Relaxed structures from a DFT study of a C vacancy near the interface of SiO2 on the polar faces of 4H-SiC

They can include metastable forms and reference structures, such as a clean host or a free molecule. Learned potentials proposed many of the starting structures, and made any amorphous part.

A periodic cell (C181H16O126Si240), relaxed in HSE06:
563
Lattice="10.6704 11.089 0 -11.524 11.089 0 -0.8096 0.6209 25.9901" pbc="T T T"
C 4.055 4.634 0.513
C 3.631 15.724 0.515
C 3.165 7.628 0.635
C 2.738 18.715 0.636
C 0.969 5.305 0.734
C -4.943 6.866 0.715
C 6.151 6.863 0.712
C -2.824 9.034 0.718
C 8.269 9.035 0.705
C 7.538 12.139 0.74
C -6.59 12.723 0.663
C 4.507 12.726 0.663
C 0.542 16.389 0.737
C 1.886 2.384 0.775
C -1.082 3.057 0.803
C -1.911 6.074 0.816
C 0.183 8.295 0.821
C -5.793 9.819 0.795
C 5.304 9.821 0.793
C -8.781 10.562 0.773
C 2.317 10.565 0.777
C -0.673 11.205 0.786
C 10.423 11.206 0.777
C -3.561 12.137 0.75
C 1.459 13.472 0.78
C -1.511 14.142 0.808
C -4.494 14.981 0.792
C 6.606 14.983 0.789
C -2.34 17.158 0.816
C -0.246 19.38 0.815
Si 2.75 5.856 1.182
Si -7.897 13.988 1.247
Si 3.2 13.988 1.248
Si 2.323 16.942 1.182
Si -6.224 8.088 1.342
Si 4.874 8.089 1.341
Si -4.064 10.329 1.287
Si 7.033 10.33 1.281
Si -5.792 16.219 1.303
Si 5.308 16.221 1.303
Si 0.608 3.584 1.398
Si -2.359 4.326 1.399
Si -3.244 7.325 1.361
Si 1.895 8.823 1.358
Si -1.115 9.503 1.395
Si -7.064 11.045 1.375
Si 4.034 11.047 1.376
Si -10.066 11.753 1.393
Si 1.032 11.753 1.401
Si -4.928 13.267 1.367
Si 6.171 13.269 1.361
Si 0.179 14.669 1.404
Si -2.789 15.411 1.405
Si -0.654 17.675 1.448
Si -3.673 18.413 1.354
Si 1.466 19.909 1.354
Si -1.545 20.591 1.383
Si -0.225 6.59 1.45
Si -1.891 12.456 1.518
Si 9.206 12.458 1.507
C 2.752 5.848 3.134
C 2.324 16.934 3.132
C -3.22 7.323 3.242
C -6.22 8.075 3.224
C 4.877 8.076 3.224
C 1.907 8.81 3.245
C -4.062 10.316 3.204
C 7.036 10.316 3.197
C 6.17 13.244 3.244
C -7.902 13.991 3.172
C 3.194 13.989 3.173
C -5.797 16.203 3.203
C 5.301 16.204 3.202
C -3.648 18.41 3.237
C 1.479 19.895 3.24
C 0.622 3.614 3.273
C -2.359 4.364 3.269
C -0.218 6.578 3.302
C -1.095 9.525 3.275
C -7.062 11.039 3.252
C 4.036 11.04 3.253
C -10.054 11.76 3.269
C 1.043 11.759 3.278
C 9.178 12.481 3.339
C -4.929 13.243 3.251
C 0.192 14.698 3.279
C -2.788 15.448 3.275
C -0.648 17.661 3.3
C -1.524 20.612 3.263
C -1.92 12.479 3.351
Si 2.344 4.131 3.829
Si 4.449 6.345 3.83
Si -4.506 8.575 3.842
Si 6.592 8.574 3.839
Si 4.883 14.48 3.847
Si 1.914 15.218 3.83
Si 4.02 17.433 3.828
Si 0.213 1.9 3.926
Si -0.649 4.85 3.898
Si -3.66 5.599 3.859
Si 1.501 7.079 3.864
Si -1.515 7.808 3.899
Si -7.491 9.31 3.872
Si 3.608 9.311 3.876
Si 0.621 10.029 3.897
Si -2.37 10.753 3.913
Si 8.728 10.754 3.901
Si -5.353 11.521 3.871
Si 5.746 11.522 3.867
Si -8.338 12.271 3.864
Si 2.759 12.27 3.868
Si -0.213 12.984 3.939
Si -3.225 13.724 3.903
Si 7.875 13.728 3.891
Si -6.214 14.48 3.852
Si -1.079 15.934 3.903
Si -4.087 16.686 3.86
Si 1.071 18.162 3.858
Si -1.943 18.895 3.893
Si 0.192 21.117 3.884
C 2.348 4.133 5.739
C -3.655 5.6 5.748
C 4.456 6.347 5.732
C -4.507 8.569 5.739
C 6.592 8.568 5.737
C 4.887 14.474 5.744
C 1.916 15.218 5.737
C 4.025 17.436 5.73
C 0.206 1.903 5.797
C -0.648 4.858 5.774
C 1.5 7.084 5.761
C -1.51 7.812 5.779
C -7.489 9.307 5.763
C 3.611 9.31 5.769
C 0.626 10.033 5.792
C -2.371 10.756 5.791
C 8.73 10.758 5.777
C -5.353 11.509 5.761
C 5.747 11.51 5.755
C -8.337 12.267 5.764
C 2.761 12.264 5.769
C -0.219 12.984 5.814
C -3.224 13.722 5.782
C 7.877 13.728 5.767
C -6.208 14.474 5.752
C -1.08 15.938 5.78
C -4.081 16.687 5.751
C 1.068 18.164 5.753
C -1.939 18.898 5.774
C 0.198 21.121 5.775
Si 0.646 3.635 6.382
Si -2.363 4.368 6.369
Si 2.768 5.851 6.392
Si -0.21 6.587 6.378
Si -3.232 7.332 6.364
Si -6.213 8.07 6.373
Si 4.887 8.069 6.374
Si -9.187 8.8 6.391
Si 1.916 8.809 6.412
Si -1.083 9.535 6.412
Si -4.081 10.28 6.401
Si 7.022 10.282 6.391
Si -7.059 11.029 6.393
Si 4.042 11.031 6.398
Si -10.038 11.761 6.404
Si 1.066 11.756 6.428
Si -1.941 12.484 6.398
Si 9.158 12.489 6.381
Si -4.937 13.229 6.384
Si 6.166 13.233 6.37
Si -7.908 13.987 6.392
Si 3.186 13.987 6.387
Si 0.217 14.718 6.392
Si -2.796 15.451 6.381
Si -5.793 16.205 6.368
Si 5.301 16.204 6.36
Si 2.337 16.934 6.388
Si -0.642 17.668 6.375
Si -3.659 18.418 6.365
Si -1.509 20.623 6.396
C -2.355 4.369 8.241
C -3.234 7.339 8.237
C 9.159 12.486 8.25
C 6.168 13.228 8.244
C 5.296 16.206 8.241
C -0.638 17.671 8.25
C -3.662 18.423 8.239
C 0.652 3.636 8.258
C 2.765 5.851 8.29
C -0.202 6.595 8.252
C -6.211 8.067 8.266
C 4.889 8.068 8.266
C -9.186 8.798 8.28
C 1.922 8.816 8.311
C -1.08 9.54 8.294
C -4.082 10.283 8.29
C 7.028 10.285 8.276
C -7.061 11.024 8.288
C 4.052 11.032 8.293
C -10.039 11.763 8.291
C 1.072 11.756 8.326
C -1.941 12.479 8.27
C -4.941 13.219 8.266
C -7.907 13.98 8.289
C 3.184 13.981 8.278
C 0.222 14.716 8.271
C -2.792 15.447 8.258
C -5.796 16.208 8.252
C 2.334 16.93 8.286
C -1.504 20.627 8.276
Si -1.05 3.112 8.841
Si -1.927 6.126 8.82
Si -4.534 14.951 8.843
Si 6.575 14.961 8.818
Si -2.361 17.206 8.828
Si 1.059 5.354 8.914
Si -4.933 6.834 8.886
Si -7.907 7.564 8.918
Si 3.196 7.575 8.935
Si 0.21 8.313 8.917
Si -2.798 9.05 8.906
Si -5.789 9.786 8.922
Si 5.325 9.787 8.911
Si -8.763 10.523 8.916
Si -11.756 11.269 8.902
Si -0.652 11.268 8.927
Si -3.647 12.009 8.921
Si 7.456 12.014 8.901
Si -6.64 12.743 8.942
Si 4.468 12.763 8.917
Si -9.61 13.494 8.924
Si 1.492 13.491 8.943
Si -1.482 14.195 8.858
Si -7.488 15.703 8.925
Si 3.607 15.692 8.926
Si 0.627 16.435 8.917
Si -5.362 17.93 8.9
Si -0.224 19.39 8.9
Si -3.216 20.136 8.892
Si 2.372 10.537 8.976
C -1.039 3.099 10.698
C -4.094 3.879 10.659
C -1.926 6.137 10.665
C -1.473 14.181 10.718
C -4.549 14.943 10.693
C -2.366 17.209 10.675
C 1.054 5.348 10.821
C -4.935 6.83 10.78
C -7.905 7.558 10.823
C 3.197 7.576 10.845
C 0.211 8.314 10.806
C -2.804 9.048 10.797
C -5.792 9.782 10.824
C 5.357 9.775 10.794
C -8.769 10.52 10.803
C -11.761 11.275 10.791
C -0.65 11.274 10.817
C -3.648 12.012 10.828
C 7.46 12.019 10.807
C 4.489 12.8 10.81
C -9.615 13.499 10.827
C -7.488 15.702 10.831
C 3.607 15.681 10.842
C 0.621 16.427 10.823
C -5.368 17.934 10.804
C -0.226 19.38 10.788
C -3.202 20.126 10.779
C 2.421 10.553 10.911
C -6.646 12.738 10.868
C 1.488 13.496 10.854
Si -2.352 4.37 11.077
Si -2.797 15.444 11.096
Si -1.505 1.43 11.439
Si -5.328 5.09 11.382
Si -0.253 6.571 11.394
Si -3.22 7.299 11.381
Si -9.198 8.792 11.418
Si -1.086 9.545 11.4
Si -4.084 10.28 11.438
Si 7.057 10.267 11.404
Si -10.051 11.763 11.403
Si 6.202 13.297 11.406
Si -5.76 16.194 11.4
Si -0.688 17.648 11.396
Si -3.645 18.393 11.388
Si -1.498 20.63 11.387
Si 0.605 3.624 11.451
Si 2.763 5.847 11.465
Si -6.2 8.057 11.459
Si 4.891 8.091 11.489
Si 1.918 8.813 11.465
Si -7.078 10.997 11.48
Si 4.23 11.091 11.524
Si 1.073 11.764 11.452
Si -1.938 12.512 11.458
Si -4.924 13.256 11.453
Si -7.925 13.99 11.499
Si 3.181 13.957 11.531
Si 0.175 14.707 11.466
Si 2.334 16.92 11.456
C -2.359 4.341 12.798
C -2.803 15.432 12.818
C -5.298 5.062 13.26
C -0.314 6.516 13.289
C -3.219 7.256 13.274
C 1.807 8.75 13.337
C -1.124 9.545 13.267
C -4.101 10.275 13.325
C 7.042 10.265 13.284
C -10.051 11.759 13.26
C 0.981 11.752 13.297
C 6.217 13.306 13.321
C -5.728 16.195 13.285
C -0.726 17.618 13.295
C -3.644 18.368 13.283
C 1.449 19.869 13.292
C -1.506 20.645 13.255
C -1.516 1.451 13.412
C 0.555 3.619 13.4
C 2.764 5.85 13.37
C -6.192 8.044 13.396
C -7.088 10.974 13.403
C -1.984 12.54 13.431
C -4.924 13.273 13.385
C 0.118 14.707 13.415
C 2.349 16.912 13.361
C 4.856 8.128 13.466
C -7.951 14.004 13.457
C 3.151 13.896 13.558
Si 5.733 11.54 13.719
Si -2.737 2.882 13.848
Si -0.916 4.784 13.832
Si -3.472 5.422 13.778
Si -1.53 7.798 13.837
Si -1.347 15.882 13.846
Si -3.901 16.535 13.795
Si -1.94 18.907 13.837
Si -6.553 6.284 13.908
Si 1.371 7.024 13.915
Si -10.481 10.036 13.879
Si 0.555 10.027 13.903
Si -2.401 10.768 13.93
Si 8.728 10.777 13.911
Si -3.195 13.976 13.875
Si 0.985 18.142 13.893
Si 0.219 1.865 13.983
Si 2.236 4.177 14.038
Si 4.521 6.318 13.952
Si -4.451 8.516 13.952
Si 6.643 8.548 13.964
Si -7.548 9.206 14.03
Si -5.371 11.517 13.967
Si -8.371 12.23 13.96
Si -0.266 12.964 14
Si -6.195 14.512 13.962
Si 4.925 14.478 13.97
Si 1.805 15.25 14.063
Si 3.378 9.115 14.234
O 3.444 10.767 14.281
Si 2.518 12.172 14.289
C -2.386 4.395 15.115
C -2.822 15.501 15.134
H 0.828 18.215 15.34
H 1.215 7.039 15.366
O 5.577 11.576 15.373
O -6.312 6.16 15.534
O -1.574 7.927 15.466
O -10.429 10.203 15.523
O 0.649 10.227 15.542
O 8.73 10.521 15.541
O -1.99 19.038 15.466
O 0.414 1.643 15.644
O 4.73 6.137 15.58
O -4.122 8.546 15.581
O 6.989 8.577 15.587
O -7.768 8.934 15.649
O -2.386 10.499 15.559
O -5.466 11.513 15.585
O -8.583 12.114 15.59
O -6.035 14.708 15.593
O 5.127 14.723 15.593
O 1.975 4.417 15.659
O -0.077 12.772 15.668
O 1.538 15.559 15.671
O 3.193 8.645 15.772
Si -2.627 8.985 16.116
Si 1.124 11.695 16.139
Si -3.035 20.103 16.112
H -2.406 4.427 16.2
Si -10.006 11.623 16.215
H -2.838 15.54 16.219
Si -6.388 15.973 16.536
Si 4.764 16.012 16.503
H -0.752 1.729 17.047
Si 5.69 11.782 16.969
Si 2.336 4.995 17.133
Si -8.015 8.24 17.108
Si -5.303 11.814 17.149
H -1.139 12.816 17.096
Si 1.97 16.224 17.093
O 2.017 17.836 17.079
O 2.286 6.601 17.247
Si 2.937 8.077 17.262
O 6.952 12.741 17.281
O -4.068 12.835 17.321
O -7.682 15.587 17.424
O 3.451 15.649 17.372
O -4.837 5.324 17.636
O 4.362 12.533 17.57
O -2.36 8.914 17.679
O 5.847 10.315 17.663
O 1.333 11.497 17.74
O -6.632 12.533 17.748
O -5.304 16.345 17.667
O -2.764 20.05 17.677
O -6.56 8.168 17.792
O -9.886 11.48 17.816
O -1.145 1.497 17.897
O 4.394 8.054 17.944
O -5.037 10.384 17.876
O -1.505 12.63 17.971
O 1.94 9.007 18.123
O -9.01 9.091 18.06
O 1.446 4.372 18.325
Si 8.105 13.175 18.331
O 1.089 15.69 18.337
O -2.465 3.716 18.44
Si -2.923 13.235 18.387
O -2.831 14.86 18.495
Si -5.519 9.042 18.65
Si 5.504 9.024 18.591
O -2.174 6.431 18.681
O -2.596 17.564 18.692
Si -2.704 7.947 18.921
Si -9.62 10.308 18.936
Si 1.458 10.338 18.906
Si -3.154 19.075 18.901
O -4.767 19.16 18.946
Si 4.113 13.277 19.006
O -4.312 8.052 19.061
Si -5.221 4.997 19.216
Si -6.951 13.262 19.162
O 2.57 13.695 19.237
O -8.514 13.608 19.343
O 5.082 14.518 19.261
Si -5.666 16.099 19.266
Si -2.422 5.005 19.428
O -6.041 14.542 19.438
Si -2.841 16.154 19.47
O 0.041 10.146 19.646
Si 1.469 14.794 19.646
Si 1.866 3.587 19.689
O 7.715 12.501 19.749
H 4.386 16.938 19.74
O -0.359 21.087 19.653
O -3.364 12.552 19.786
H -6.72 16.981 19.758
O -6.243 9.505 20.003
O 4.925 9.568 19.984
O -3.883 5.162 20.111
O 2.531 10.65 20.098
O 4.568 12.222 20.127
O -4.312 16.312 20.127
O -1.993 8.557 20.222
O -8.58 10.645 20.155
O 0.116 14.086 20.179
O -2.51 19.679 20.239
O 0.534 2.867 20.258
O -6.513 12.196 20.281
O -1.294 4.768 20.55
Si 4.075 10.775 20.607
O -1.743 15.919 20.624
Si -7.032 10.728 20.676
Si -1.006 9.696 20.793
Si -1.451 20.76 20.799
O 2.39 4.602 20.87
O 2.021 15.726 20.88
Si -0.536 3.539 21.285
O -1.901 10.937 21.316
O 9.231 10.961 21.293
Si -2.863 12.242 21.282
Si 8.215 12.225 21.253
Si -0.937 14.672 21.276
O -1.615 2.439 21.731
O -1.965 13.524 21.727
O 1.052 6.673 21.756
O 0.634 17.773 21.76
O -0.209 9.01 22.029
O -0.689 20.077 22.055
Si 1.625 5.212 22.17
O -6.577 10.655 22.23
O 4.476 10.746 22.174
O -4.185 12.032 22.214
O 6.895 12.009 22.183
Si 1.232 16.32 22.174
O 0.364 4.205 22.479
O -0.014 15.296 22.474
Si 0.207 7.635 22.746
Si -0.23 18.711 22.757
Si -5.478 11.52 23.07
Si 5.601 11.529 23.05
O -1.117 6.804 23.22
O -1.543 17.863 23.222
O 2.512 5.453 23.505
O 2.104 16.571 23.513
O -6.314 12.644 23.842
O 4.798 12.655 23.856
O 1.161 7.925 24.028
O 0.723 19.012 24.037
O -2.264 4.476 24.132
O -2.693 15.548 24.132
O 3.704 14.791 24.247
O -1.33 2.047 24.339
O -6.028 6.001 24.326
O -7.165 8.193 24.288
O 3.937 8.202 24.285
O -4.423 8.251 24.307
O 6.141 10.626 24.263
O -4.927 10.656 24.306
O -1.771 13.121 24.343
O -7.389 14.787 24.25
O -6.471 17.09 24.318
O -4.846 19.327 24.307
O -8.723 10.122 24.352
O 2.379 10.127 24.355
O -2.383 10.378 24.366
O -11.104 11.25 24.354
O -0.001 11.256 24.357
O -8.904 12.679 24.39
O 2.199 12.681 24.39
O -2.83 21.487 24.353
Si -1.5 5.891 24.491
Si -1.928 16.96 24.496
Si -7.858 16.256 24.612
Si 3.252 16.263 24.619
Si -5.784 7.521 24.839
Si 5.311 7.517 24.836
Si -8.662 8.567 24.776
Si 2.44 8.572 24.775
Si 7.303 9.679 24.839
Si -7.445 13.29 24.768
Si 3.654 13.296 24.77
Si -3.782 9.677 24.855
Si -9.604 11.327 24.922
Si 1.498 11.332 24.926
Si -1.466 11.632 24.914
Si 9.627 11.639 24.905
Si -2.295 3.132 25.069
Si -2.729 14.211 25.076
O -0.095 5.678 25.312
O -0.522 16.751 25.317
O -2.532 6.781 25.375
O -4.08 13.235 25.365
O 7.03 13.233 25.355
O -2.962 17.852 25.376
H 0.996 3.014 25.671
H -0.647 8.871 25.717
H -6.63 10.453 25.693
H 4.464 10.454 25.691
H 0.565 14.1 25.676
H -5.273 15.587 25.688
H 5.826 15.591 25.685
H -1.073 19.952 25.711
